Relaxed surfaces of LaSr3Ti4N8 (Cmm2)

Miller indices refer to the conventional cell with roughly a = 8.0 Å, b = 7.5 Å, c = 7.6 Å. A slab's termination, or an adsorbate's site, needn't be the most stable one. Unless it was free, the lattice is the bulk crystal's, which may come from another functional.

A (001) slab (2 La, 16 N, 6 Sr and 8 Ti atoms), relaxed in r2SCAN with the first 10 atoms held:
32
Lattice="5.4793 0 0 -0.3751 5.4664 0 0 0 28.4742" pbc="T T F"
N 2.74 0 12.902
N -0.188 2.733 12.902
La 0 0 12.998
Sr 2.552 2.733 13.006
N 0 0 15.468
Sr 2.74 0 15.487
Sr -0.188 2.733 15.487
N 2.552 2.733 15.577
Ti 0 0 17.374
Ti 2.552 2.733 17.404
Sr 2.74 0 7.67
Sr -0.188 2.733 7.67
N 0 0 7.924
N 2.552 2.733 7.941
Ti 0 0 9.731
Ti 2.552 2.733 9.75
N 4.017 1.365 10.259
N 1.087 4.101 10.259
N 1.268 1.358 10.606
N 3.836 4.108 10.606
Ti 2.74 0 11.029
Ti -0.188 2.733 11.029
N 4.019 1.364 17.843
N 1.085 4.103 17.843
N 1.253 1.342 18.225
N 3.851 4.124 18.225
Ti 2.74 0 18.66
Ti -0.188 2.733 18.66
N 2.74 0 20.508
N -0.188 2.733 20.508
La 0 0 20.6
Sr 2.552 2.733 20.81
